Relaxed structures from a DFT study of HMe-amd adsorbed on Co/Si-terminated CoSi(100)

They can include metastable forms and reference structures, such as a clean host or a free molecule. Learned potentials proposed many of the starting structures, and made any amorphous part.

A slab (C4Co48H10N2Si48), relaxed in rev-vdW-DF2 with the first 48 atoms held:
112
Lattice="12.4992 0 0 -3.1248 9.3744 0 0 0 25" pbc="T T F"
Co 0 2.219 6
Co 6.25 2.219 6
Co 3.125 5.344 6
Co 9.374 5.344 6
Co 0 8.469 6
Co 6.25 8.469 6
Si 0.983 0 6.055
Si 7.232 0 6.055
Si 4.107 3.125 6.055
Si 10.357 3.125 6.055
Si 0.983 6.25 6.055
Si 7.232 6.25 6.055
Si 4.687 0.58 6.874
Si 10.937 0.58 6.874
Co 2.468 1.562 6.929
Co 8.718 1.562 6.929
Si 1.562 3.704 6.874
Si 7.812 3.704 6.874
Co -0.657 4.687 6.929
Co 5.593 4.687 6.929
Si -1.562 6.829 6.874
Si 4.687 6.829 6.874
Co 2.468 7.812 6.929
Co 8.718 7.812 6.929
Co 4.687 2.468 8.21
Co 10.937 2.468 8.21
Co 1.562 5.593 8.21
Co 7.812 5.593 8.21
Co -1.562 8.718 8.21
Co 4.687 8.718 8.21
Si 0.58 1.562 8.264
Si 6.829 1.562 8.264
Si 3.704 4.687 8.264
Si 9.954 4.687 8.264
Si 0.58 7.812 8.264
Si 6.829 7.812 8.264
Co 5.344 0 9.139
Co 11.594 0 9.139
Si 3.125 0.983 9.084
Si 9.374 0.983 9.084
Co 2.219 3.125 9.139
Co 8.469 3.125 9.139
Si 0 4.107 9.084
Si 6.25 4.107 9.084
Co -0.906 6.25 9.139
Co 5.344 6.25 9.139
Si 3.125 7.232 9.084
Si 9.374 7.232 9.084
Co 0.02 2.242 10.43
Co 6.265 2.218 10.42
Co 3.138 5.336 10.417
Co 9.388 5.346 10.425
Co 0.011 8.46 10.421
Co 6.256 8.465 10.424
Si 0.983 0.004 10.476
Si 4.113 3.121 10.493
Si 10.362 3.142 10.504
Si 0.978 6.236 10.507
Si 7.23 6.25 10.489
Si 4.107 9.371 10.497
Si 4.703 0.561 11.296
Si 10.931 0.579 11.298
Co 2.493 1.52 11.3
Co 8.727 1.538 11.307
Si 1.591 3.69 11.294
Si 7.819 3.695 11.3
Co 5.612 4.66 11.312
Si -1.556 6.823 11.326
Si 4.689 6.816 11.303
Co 2.486 7.772 11.308
Co 8.72 7.804 11.293
Co -0.645 4.69 11.415
Co 4.754 2.476 12.601
Co 10.989 2.475 12.592
Co 1.603 5.572 12.623
Co 7.857 5.627 12.604
Co -1.529 8.748 12.584
Co 4.729 8.732 12.615
Si 0.613 1.556 12.84
Si 3.744 4.671 12.848
Si 9.979 4.695 12.819
Si 0.599 7.782 12.802
Si 6.854 7.807 12.844
Si 6.874 1.54 12.867
Co 2.287 3.036 13.362
Co 8.472 3.089 13.401
Co 5.342 6.196 13.404
Si 9.412 7.248 13.439
Co 2.212 9.305 13.399
Co 8.449 9.345 13.418
Si 3.243 0.913 13.452
Si 9.464 0.967 13.479
Si 6.359 4.073 13.475
Si 3.209 7.179 13.477
Si 0.179 3.979 13.585
Co -0.974 6.264 13.597
N -0.362 4.109 15.268
C -1.172 5.267 15.363
H 0.585 6.295 15.542
N -0.423 6.484 15.485
H 9.435 4.331 15.747
H 0.297 2.273 15.979
C 10.046 5.155 16.149
H 9.439 6.067 16.095
H -1.862 7.921 16.06
H -0.176 8.473 16.067
H 11.052 2.529 16.224
C -0.46 3.028 16.238
C -0.835 7.628 16.307
H 10.258 4.936 17.211
H -0.252 3.386 17.26
H -0.756 7.386 17.38

A slab (C4Co48H10N2Si48), relaxed in rev-vdW-DF2 with the first 48 atoms held:
112
Lattice="12.4992 0 0 -3.1248 9.3744 0 0 0 25" pbc="T T F"
Co 0 2.219 6
Co 6.25 2.219 6
Co 3.125 5.344 6
Co 9.374 5.344 6
Co 0 8.469 6
Co 6.25 8.469 6
Si 0.983 0 6.055
Si 7.232 0 6.055
Si 4.107 3.125 6.055
Si 10.357 3.125 6.055
Si 0.983 6.25 6.055
Si 7.232 6.25 6.055
Si 4.687 0.58 6.874
Si 10.937 0.58 6.874
Co 2.468 1.562 6.929
Co 8.718 1.562 6.929
Si 1.562 3.704 6.874
Si 7.812 3.704 6.874
Co -0.657 4.687 6.929
Co 5.593 4.687 6.929
Si -1.562 6.829 6.874
Si 4.687 6.829 6.874
Co 2.468 7.812 6.929
Co 8.718 7.812 6.929
Co 4.687 2.468 8.21
Co 10.937 2.468 8.21
Co 1.562 5.593 8.21
Co 7.812 5.593 8.21
Co -1.562 8.718 8.21
Co 4.687 8.718 8.21
Si 0.58 1.562 8.264
Si 6.829 1.562 8.264
Si 3.704 4.687 8.264
Si 9.954 4.687 8.264
Si 0.58 7.812 8.264
Si 6.829 7.812 8.264
Co 5.344 0 9.139
Co 11.594 0 9.139
Si 3.125 0.983 9.084
Si 9.374 0.983 9.084
Co 2.219 3.125 9.139
Co 8.469 3.125 9.139
Si 0 4.107 9.084
Si 6.25 4.107 9.084
Co -0.906 6.25 9.139
Co 5.344 6.25 9.139
Si 3.125 7.232 9.084
Si 9.374 7.232 9.084
Co 0.01 2.208 10.423
Co 6.258 2.216 10.423
Co 3.139 5.342 10.42
Co 9.395 5.366 10.431
Co 0.014 8.46 10.418
Co 6.265 8.47 10.424
Si 7.231 0.001 10.487
Si 4.107 3.123 10.495
Si 10.357 3.127 10.481
Si 0.987 6.246 10.494
Si 7.239 6.266 10.502
Si -2.147 9.361 10.506
Si 4.692 0.567 11.3
Si 10.945 0.573 11.33
Co 2.486 1.523 11.304
Co 8.72 1.556 11.291
Si 1.576 3.684 11.296
Si 7.807 3.705 11.299
Co -0.632 4.643 11.304
Co 5.603 4.664 11.306
Si -1.534 6.813 11.296
Si 4.694 6.82 11.299
Co 2.488 7.784 11.311
Co 8.731 7.815 11.416
Co 4.733 2.485 12.612
Co 10.971 2.493 12.595
Co 1.628 5.599 12.601
Co 7.866 5.602 12.592
Co -1.52 8.697 12.62
Co 4.732 8.752 12.602
Si 0.6 1.521 12.815
Si 6.855 1.56 12.843
Si 9.988 4.683 12.842
Si 0.621 7.794 12.848
Si 6.852 7.816 12.806
Si 3.749 4.666 12.868
Si 9.402 0.998 13.435
Co 2.216 3.053 13.393
Co 8.448 3.099 13.42
Co -0.838 6.161 13.365
Co 5.346 6.215 13.401
Co 2.219 9.321 13.402
Si 3.218 0.93 13.458
Si 0.119 4.034 13.457
Si 6.341 4.096 13.479
Si 3.234 7.197 13.474
Si 9.557 7.114 13.599
Co 8.397 9.373 13.607
N 8.992 7.224 15.277
C 8.13 8.337 15.346
N 11.889 0.243 15.541
H 6.237 7.333 15.658
H -1.765 8.938 15.799
H 11.237 0.951 15.889
H 1.155 1.335 15.888
H 9.712 5.414 16
H 6.2 9.071 16.022
C 6.823 8.165 16.084
C 0.714 0.368 16.167
H 7.96 5.616 16.245
C 8.93 6.146 16.253
H 7.011 7.941 17.149
H 0.62 0.303 17.264
H 9.128 6.518 17.273

A slab (C4Co48H10N2Si48), relaxed in rev-vdW-DF2 with the first 48 atoms held:
112
Lattice="12.4992 0 0 -3.1248 9.3744 0 0 0 25" pbc="T T F"
Co 0 2.219 6
Co 6.25 2.219 6
Co 3.125 5.344 6
Co 9.374 5.344 6
Co 0 8.469 6
Co 6.25 8.469 6
Si 0.983 0 6.055
Si 7.232 0 6.055
Si 4.107 3.125 6.055
Si 10.357 3.125 6.055
Si 0.983 6.25 6.055
Si 7.232 6.25 6.055
Si 4.687 0.58 6.874
Si 10.937 0.58 6.874
Co 2.468 1.562 6.929
Co 8.718 1.562 6.929
Si 1.562 3.704 6.874
Si 7.812 3.704 6.874
Co -0.657 4.687 6.929
Co 5.593 4.687 6.929
Si -1.562 6.829 6.874
Si 4.687 6.829 6.874
Co 2.468 7.812 6.929
Co 8.718 7.812 6.929
Co 4.687 2.468 8.21
Co 10.937 2.468 8.21
Co 1.562 5.593 8.21
Co 7.812 5.593 8.21
Co -1.562 8.718 8.21
Co 4.687 8.718 8.21
Si 0.58 1.562 8.264
Si 6.829 1.562 8.264
Si 3.704 4.687 8.264
Si 9.954 4.687 8.264
Si 0.58 7.812 8.264
Si 6.829 7.812 8.264
Co 5.344 0 9.139
Co 11.594 0 9.139
Si 3.125 0.983 9.084
Si 9.374 0.983 9.084
Co 2.219 3.125 9.139
Co 8.469 3.125 9.139
Si 0 4.107 9.084
Si 6.25 4.107 9.084
Co -0.906 6.25 9.139
Co 5.344 6.25 9.139
Si 3.125 7.232 9.084
Si 9.374 7.232 9.084
Co -0.015 2.213 10.439
Co 6.262 2.211 10.428
Co 3.134 5.34 10.42
Co 9.385 5.346 10.432
Co 0.015 8.46 10.419
Co 6.27 8.473 10.427
Si 4.109 3.126 10.485
Si 10.345 3.112 10.534
Si 0.981 6.25 10.488
Si 7.237 6.254 10.494
Si -2.139 9.367 10.482
Si 4.108 9.369 10.48
Si 4.688 0.566 11.301
Si 10.961 0.608 11.306
Co 2.493 1.535 11.284
Co 8.75 1.538 11.341
Si 1.568 3.698 11.293
Si 7.812 3.693 11.307
Co -0.648 4.648 11.323
Co 5.608 4.66 11.307
Si -1.556 6.82 11.301
Si 4.694 6.804 11.301
Co 2.483 7.786 11.308
Co 8.723 7.818 11.342
Co 4.718 2.493 12.602
Co 1.612 5.62 12.599
Co 7.846 5.601 12.616
Co -1.507 8.734 12.598
Co 4.692 8.701 12.589
Si 0.641 1.538 12.74
Si 6.821 1.57 12.779
Si 3.729 4.668 12.841
Si 9.963 4.718 12.811
Si 0.615 7.802 12.842
Co 10.963 2.493 12.858
Si 6.878 7.744 12.862
Si 9.374 0.722 13.382
Co 2.201 3.071 13.405
Co -0.912 6.207 13.405
Co 5.324 6.189 13.424
Co 2.207 9.329 13.407
Si 3.208 0.953 13.482
Co 8.431 3.112 13.469
Si 0.127 4.088 13.46
Si 6.327 4.075 13.496
Si 3.198 7.186 13.478
Si 9.47 7.22 13.498
Co 8.465 9.341 13.456
N 9.223 1.766 14.845
C 10.633 2.174 14.93
N 11.532 0.97 15.203
H -0.018 1.368 15.282
H 7.415 1.17 15.709
H 10.241 4.141 15.745
C 8.379 1.581 16.044
C 10.85 3.255 15.976
H -0.596 3.573 16.011
H 7.269 8.912 16.273
C 11.289 0.154 16.419
H 8.191 2.551 16.527
H 9.022 8.854 16.539
H 8.818 0.889 16.776
H 10.574 2.901 16.985
H 11.181 0.773 17.325

A slab (C4Co48H10N2Si48), relaxed in rev-vdW-DF2 with the first 48 atoms held:
112
Lattice="12.4992 0 0 -3.1248 9.3744 0 0 0 25" pbc="T T F"
Co 0 2.219 6
Co 6.25 2.219 6
Co 3.125 5.344 6
Co 9.374 5.344 6
Co 0 8.469 6
Co 6.25 8.469 6
Si 0.983 0 6.055
Si 7.232 0 6.055
Si 4.107 3.125 6.055
Si 10.357 3.125 6.055
Si 0.983 6.25 6.055
Si 7.232 6.25 6.055
Si 4.687 0.58 6.874
Si 10.937 0.58 6.874
Co 2.468 1.562 6.929
Co 8.718 1.562 6.929
Si 1.562 3.704 6.874
Si 7.812 3.704 6.874
Co -0.657 4.687 6.929
Co 5.593 4.687 6.929
Si -1.562 6.829 6.874
Si 4.687 6.829 6.874
Co 2.468 7.812 6.929
Co 8.718 7.812 6.929
Co 4.687 2.468 8.21
Co 10.937 2.468 8.21
Co 1.562 5.593 8.21
Co 7.812 5.593 8.21
Co -1.562 8.718 8.21
Co 4.687 8.718 8.21
Si 0.58 1.562 8.264
Si 6.829 1.562 8.264
Si 3.704 4.687 8.264
Si 9.954 4.687 8.264
Si 0.58 7.812 8.264
Si 6.829 7.812 8.264
Co 5.344 0 9.139
Co 11.594 0 9.139
Si 3.125 0.983 9.084
Si 9.374 0.983 9.084
Co 2.219 3.125 9.139
Co 8.469 3.125 9.139
Si 0 4.107 9.084
Si 6.25 4.107 9.084
Co -0.906 6.25 9.139
Co 5.344 6.25 9.139
Si 3.125 7.232 9.084
Si 9.374 7.232 9.084
Co 0.02 2.213 10.421
Co 6.267 2.227 10.421
Co 3.134 5.341 10.426
Co 9.382 5.333 10.424
Co 0.009 8.465 10.422
Co 6.264 8.482 10.426
Si 7.234 0.013 10.496
Si 4.108 3.128 10.495
Si 10.362 3.126 10.483
Si 0.981 6.249 10.495
Si 7.229 6.242 10.494
Si -2.138 9.37 10.497
Si 4.687 0.575 11.296
Si 10.965 0.562 11.296
Co 2.49 1.536 11.311
Si 1.57 3.694 11.306
Si 7.818 3.683 11.344
Co -0.635 4.659 11.301
Co 5.598 4.667 11.319
Si -1.558 6.814 11.3
Si 4.681 6.837 11.284
Co 2.475 7.796 11.304
Co 8.733 7.771 11.309
Co 8.729 1.57 11.354
Co 4.757 2.495 12.6
Co 11 2.474 12.585
Co 1.605 5.617 12.614
Co 7.822 5.564 12.608
Co -1.517 8.724 12.615
Co 4.739 8.753 12.605
Si 6.866 1.566 12.822
Si 9.97 4.643 12.796
Si 6.875 7.784 12.849
Si 0.625 1.542 12.851
Si 3.731 4.684 12.851
Si 0.609 7.794 12.869
Co 2.221 3.075 13.409
Co -0.928 6.182 13.402
Co 5.306 6.259 13.37
Co 2.214 9.341 13.398
Co 8.493 9.304 13.395
Si 9.522 0.884 13.453
Si 3.233 0.956 13.472
Si 0.095 4.07 13.468
Si 3.204 7.222 13.462
Si 9.459 7.156 13.469
Co 8.55 2.965 13.617
Si 6.255 4.148 13.59
N 6.403 3.7 15.303
C 7.538 2.848 15.389
N 8.777 3.564 15.477
H 8.609 4.577 15.518
H 6.557 0.985 15.784
H 10.783 3.759 16.028
H 4.582 4.389 16.023
H 8.291 0.949 16.14
H 10.163 2.099 16.113
C 7.394 1.578 16.186
H 4.801 2.638 16.254
C 9.914 3.147 16.308
C 5.321 3.614 16.273
H 7.173 1.804 17.245
H 5.684 3.806 17.297
H 9.685 3.292 17.377
